Relaxed structures: R-3c Ti2O3(0001) on F-43m ZnTe(111)B

3 cells of Ti2O3(0001) on 4 of ZnTe(111)B, with [01-10] along [10-1]; the film is strained by −2.4% and −2.4% in the plane and +3.1% along its normal. The learned potential PET-MAD placed the film on the substrate, for up to three pairs of terminations. DFT then relaxed up to 6 Å on each side of the interface, with the rest of the substrate held and the rest of the film rigid, and the same atoms of each slab alone.

The interface (54 O, 28 Te, 36 Ti and 28 Zn atoms), relaxed in r2SCAN+rVV10:
146
Lattice="8.606 0 0 -4.303 7.453 0 0 0 50.4" pbc="T T F"
Zn 4.298 2.672 6.738
Zn -2.308 6.126 6.737
Zn 2.311 6.12 6.736
Te 4.305 0.005 6.825
Te -0.002 0.243 6.771
Te -1.947 3.61 6.767
Te 1.938 3.608 6.766
Zn 0.003 0.014 9.415
Zn -2.14 3.726 9.413
Zn 2.144 3.726 9.412
Zn 4.305 0.005 9.499
Te 2.147 1.25 10.342
Te 6.461 1.249 10.34
Te 0 4.966 10.341
Te 4.303 4.972 10.31
Zn 2.152 1.242 12.964
Zn 6.455 1.242 12.964
Zn 0 4.969 12.964
Zn 4.303 4.969 12.964
Te 0 2.484 13.842
Te 4.303 2.484 13.842
Te -2.151 6.211 13.842
Te 2.152 6.211 13.842
Zn 0 2.484 16.477
Zn 4.303 2.484 16.477
Zn -2.151 6.211 16.477
Zn 2.152 6.211 16.477
Te 0 0 17.356
Te 4.303 0 17.356
Te -2.151 3.726 17.356
Te 2.151 3.726 17.356
Zn 0 0 19.991
Zn 4.303 0 19.991
Zn -2.151 3.726 19.991
Zn 2.151 3.726 19.991
Te 2.152 1.242 20.869
Te 6.455 1.242 20.869
Te 0 4.969 20.869
Te 4.303 4.969 20.869
Zn 2.152 1.242 23.504
Zn 6.455 1.242 23.504
Zn 0 4.969 23.504
Zn 4.303 4.969 23.504
Te -0.01 2.489 24.294
Te 4.299 2.471 24.426
Te -2.142 6.221 24.428
Te 2.171 6.199 24.369
Zn -0.151 2.556 26.851
Zn 2.386 6.071 26.979
Zn 4.297 2.366 27.079
Zn -2.059 6.272 27.082
Te 6.396 3.758 27.977
Te 0.258 7.3 27.95
Te 0.283 0.297 28.133
Te 2.026 3.31 28.125
Zn 3.893 5.188 28.669
Ti 1.063 1.863 30.503
Ti 5.367 4.345 30.625
Ti 0.981 6.876 30.64
O -0.439 2.641 31.185
O 6.765 0.25 31.285
O 5.324 2.622 31.314
O 1.075 5.181 31.275
O -1.818 5.304 31.308
O 1.104 0.228 31.372
O 3.838 0.205 31.393
O 2.455 2.747 31.365
O 3.894 5.139 31.474
Ti -0.439 4.301 32.313
Ti 3.875 1.892 32.397
Ti 3.912 6.867 32.357
Ti 6.81 1.952 32.494
Ti 2.428 4.343 32.554
Ti -1.869 6.834 32.592
O -0.461 0.989 33.629
O 5.282 1.123 33.646
O -1.792 3.593 33.648
O 0.946 3.601 33.636
O -0.416 5.927 33.628
O 2.512 6.049 33.625
O 2.531 1.053 33.675
O 3.846 3.473 33.675
O -3.341 6.098 33.687
Ti 1.014 6.869 34.643
Ti 1.004 1.884 34.661
Ti 5.311 4.364 34.667
Ti 3.887 1.89 34.984
Ti -0.421 4.371 34.976
Ti 3.877 6.859 34.975
O 3.955 0.184 35.989
O 6.672 0.186 35.991
O 1.013 0.317 35.99
O -0.348 2.669 35.989
O 2.369 2.671 35.991
O 5.316 2.801 35.99
O -1.934 5.155 35.991
O 3.955 5.153 35.989
O 1.013 5.286 35.99
Ti 6.751 1.885 37.03
Ti 2.448 4.369 37.03
Ti -1.855 6.854 37.03
Ti 1.012 1.883 37.321
Ti 5.315 4.367 37.321
Ti 1.012 6.852 37.321
O 2.445 0.969 38.359
O -0.499 1.1 38.359
O 5.39 1.1 38.355
O -1.858 3.454 38.359
O 1.087 3.584 38.355
O 3.804 3.584 38.359
O 2.445 5.938 38.359
O -3.216 6.069 38.355
O -0.499 6.069 38.359
Ti 3.883 1.884 39.419
Ti -0.42 4.368 39.419
Ti 3.883 6.853 39.419
Ti 6.75 1.883 39.674
Ti 2.447 4.367 39.674
Ti -1.856 6.851 39.674
O 0.958 0.225 40.73
O 6.777 0.181 40.727
O 3.906 0.275 40.726
O 2.474 2.666 40.727
O 5.261 2.709 40.73
O -0.397 2.76 40.726
O -1.829 5.15 40.727
O 0.958 5.194 40.73
O 3.906 5.244 40.726
Ti 1.016 1.886 41.863
Ti 5.319 4.37 41.863
Ti 1.016 6.854 41.863
Ti 3.881 1.877 41.979
Ti -0.422 4.362 41.979
Ti 3.881 6.846 41.979
O 5.3 0.998 43.081
O -0.365 1.061 43.073
O 2.406 1.09 43.073
O 0.997 3.482 43.081
O 3.938 3.546 43.073
O -1.897 3.575 43.073
O -3.306 5.966 43.081
O -0.365 6.03 43.073
O 2.406 6.059 43.073
Ti 6.753 1.878 43.666
Ti 2.45 4.362 43.666
Ti -1.853 6.846 43.666

The strained slab of R-3c Ti2O3(0001) alone (54 O and 36 Ti atoms), relaxed in r2SCAN+rVV10:
90
Lattice="8.606 0 0 -4.303 7.453 0 0 0 26.88" pbc="T T F"
Ti 1.044 1.858 6.982
Ti 5.348 4.343 6.982
Ti 1.045 6.827 6.982
O 3.816 0.187 7.525
O -0.487 2.672 7.526
O 3.816 5.156 7.525
O 1.068 0.131 7.551
O 6.822 0.271 7.567
O 5.371 2.615 7.551
O 2.518 2.756 7.567
O 1.068 5.099 7.551
O -1.784 5.24 7.567
Ti 3.888 1.827 8.628
Ti -0.415 4.311 8.628
Ti 3.888 6.796 8.628
Ti 6.772 1.888 8.802
Ti 2.469 4.372 8.803
Ti -1.833 6.857 8.802
O -0.424 0.972 9.891
O 2.525 1.052 9.932
O 5.271 1.097 9.909
O -1.778 3.535 9.932
O 3.879 3.456 9.891
O 0.968 3.581 9.909
O -0.424 5.941 9.891
O 2.525 6.02 9.932
O -3.335 6.065 9.909
Ti 1.013 1.877 10.927
Ti 5.316 4.362 10.926
Ti 1.013 6.846 10.927
Ti 3.885 1.878 11.24
Ti -0.418 4.362 11.24
Ti 3.885 6.847 11.24
O 3.959 0.173 12.254
O 6.677 0.175 12.256
O 1.018 0.305 12.255
O -0.344 2.657 12.254
O 2.374 2.659 12.256
O 5.321 2.79 12.255
O -1.929 5.144 12.256
O 3.959 5.141 12.254
O 1.018 5.274 12.255
Ti 6.756 1.873 13.295
Ti 2.453 4.358 13.295
Ti -1.85 6.842 13.295
Ti 1.016 1.871 13.586
Ti 5.319 4.356 13.586
Ti 1.016 6.84 13.586
O 2.449 0.958 14.624
O -0.494 1.088 14.624
O 5.395 1.088 14.62
O -1.854 3.442 14.624
O 1.092 3.573 14.62
O 3.809 3.573 14.624
O 2.449 5.926 14.624
O -3.211 6.057 14.62
O -0.494 6.057 14.624
Ti 3.887 1.872 15.685
Ti -0.416 4.357 15.685
Ti 3.887 6.841 15.685
Ti 6.754 1.871 15.939
Ti 2.451 4.355 15.939
Ti -1.852 6.84 15.939
O 0.962 0.213 16.996
O 6.781 0.17 16.992
O 3.911 0.264 16.991
O -0.392 2.748 16.991
O 2.478 2.654 16.992
O 5.265 2.698 16.996
O -1.825 5.138 16.992
O 0.962 5.182 16.996
O 3.911 5.232 16.991
Ti 1.021 1.874 18.128
Ti 5.324 4.359 18.128
Ti 1.021 6.843 18.128
Ti 3.886 1.866 18.244
Ti -0.417 4.35 18.244
Ti 3.886 6.835 18.244
O -0.36 1.05 19.338
O 5.304 0.986 19.346
O 2.41 1.079 19.338
O 1.001 3.47 19.346
O 3.943 3.534 19.338
O -1.893 3.563 19.338
O -3.302 5.955 19.346
O -0.36 6.018 19.338
O 2.41 6.047 19.338
Ti 6.757 1.866 19.931
Ti 2.454 4.35 19.931
Ti -1.849 6.835 19.931

The interface (54 O, 28 Te, 36 Ti and 28 Zn atoms), relaxed in r2SCAN+rVV10:
146
Lattice="8.606 0 0 -4.303 7.453 0 0 0 53.76" pbc="T T F"
Te 6.228 3.832 6.83
Zn 6.445 3.729 9.22
Zn 2.162 3.821 10.463
Zn 0.097 7.396 10.457
Zn 4.229 7.4 10.467
Te 2.164 1.238 10.684
Te 6.462 1.397 10.695
Te -0.132 4.882 10.688
Te 4.439 4.893 10.727
Zn 2.154 1.243 13.415
Zn 6.456 1.25 13.389
Zn -0.005 4.965 13.385
Zn 4.31 4.966 13.402
Te 0 2.484 14.237
Te 4.303 2.484 14.237
Te -2.151 6.211 14.237
Te 2.152 6.211 14.237
Zn 0 2.484 16.872
Zn 4.303 2.484 16.872
Zn -2.151 6.211 16.872
Zn 2.152 6.211 16.872
Te 0 0 17.75
Te 4.303 0 17.75
Te -2.151 3.726 17.75
Te 2.151 3.726 17.75
Zn 0 0 20.385
Zn 4.303 0 20.385
Zn -2.151 3.726 20.385
Zn 2.151 3.726 20.385
Te 2.152 1.242 21.264
Te 6.455 1.242 21.264
Te 0 4.969 21.264
Te 4.303 4.969 21.264
Zn 2.152 1.242 23.899
Zn 6.455 1.242 23.899
Zn 0 4.969 23.899
Zn 4.303 4.969 23.899
Te 0 2.484 24.777
Te 4.303 2.484 24.777
Te -2.151 6.211 24.777
Te 2.152 6.211 24.777
Zn 0.054 2.492 27.377
Zn -2.101 6.185 27.427
Zn 2.076 6.265 27.428
Zn 4.255 2.394 27.525
Te 0.016 0.003 28.174
Te 6.477 3.665 28.18
Te 2.125 3.79 28.307
Te -0.03 7.377 28.538
Zn 0.873 3.784 30.707
Zn 0.157 0.133 30.795
Zn -1.621 3.842 30.808
Zn 0.001 6.345 31.23
Te 4.645 5.001 31.338
Te 2.11 1.633 31.696
Te 6.682 1.359 31.84
Ti 0.245 2.234 33.7
Ti 0.335 7.341 33.756
Ti 4.598 4.813 33.959
O 0.225 3.926 34.415
O 4.519 1.552 34.626
O 3.132 3.934 34.593
O 6.084 3.982 34.597
O -1.113 6.469 34.602
O 1.76 6.504 34.59
O 4.536 6.508 34.628
O 7.538 1.442 34.806
O 1.678 1.538 34.765
Ti 6.02 2.317 35.634
Ti 1.602 4.81 35.561
Ti -2.582 7.294 35.647
Ti -1.02 4.814 35.732
Ti 3.131 2.345 35.81
Ti 3.15 7.284 35.875
O 3.088 0.678 36.919
O 6.041 0.756 36.931
O 4.62 3.107 36.907
O -1.227 3.189 36.901
O 1.729 3.274 36.902
O 0.352 5.613 36.949
O 3.065 5.594 36.904
O -2.542 5.715 36.901
O 0.32 0.58 36.98
Ti 0.277 2.356 37.919
Ti 4.617 4.84 37.907
Ti 0.278 7.321 37.934
Ti 6.024 2.356 38.232
Ti 1.718 4.824 38.249
Ti -2.584 7.31 38.248
O 4.584 1.433 39.255
O 1.641 1.565 39.257
O 7.531 1.563 39.256
O 0.281 3.917 39.255
O 3.228 4.047 39.256
O 5.944 4.049 39.257
O 4.584 6.402 39.255
O -1.075 6.531 39.256
O 1.641 6.534 39.257
Ti 3.151 2.346 40.296
Ti -1.151 4.83 40.296
Ti 3.152 7.315 40.296
Ti 0.28 2.347 40.587
Ti 4.583 4.831 40.587
Ti 0.28 7.315 40.587
O 0.205 0.649 41.625
O 6.094 0.648 41.621
O 3.15 0.779 41.625
O 1.791 3.132 41.621
O 4.508 3.134 41.625
O -1.153 3.263 41.625
O -2.512 5.616 41.621
O 0.205 5.618 41.625
O 3.15 5.748 41.625
Ti 6.019 2.345 42.686
Ti 1.716 4.83 42.686
Ti -2.587 7.314 42.686
Ti 3.149 2.346 42.94
Ti -1.154 4.83 42.94
Ti 3.149 7.314 42.94
O 1.689 1.472 43.993
O 4.638 1.52 43.992
O 7.423 1.565 43.997
O 0.335 4.005 43.992
O 3.12 4.049 43.997
O 5.992 3.957 43.993
O 1.689 6.441 43.993
O -1.183 6.534 43.997
O 4.638 6.489 43.992
Ti 0.285 2.344 45.129
Ti 4.588 4.829 45.129
Ti 0.285 7.313 45.129
Ti 6.013 2.343 45.245
Ti 1.71 4.828 45.245
Ti -2.593 7.312 45.245
O 3.183 0.644 46.339
O 0.291 0.743 46.339
O 5.96 0.675 46.347
O -1.12 3.128 46.339
O 1.657 3.159 46.347
O 4.594 3.228 46.339
O -2.646 5.644 46.347
O 3.183 5.613 46.339
O 0.291 5.712 46.339
Ti 3.146 2.341 46.932
Ti -1.157 4.825 46.932
Ti 3.146 7.31 46.932
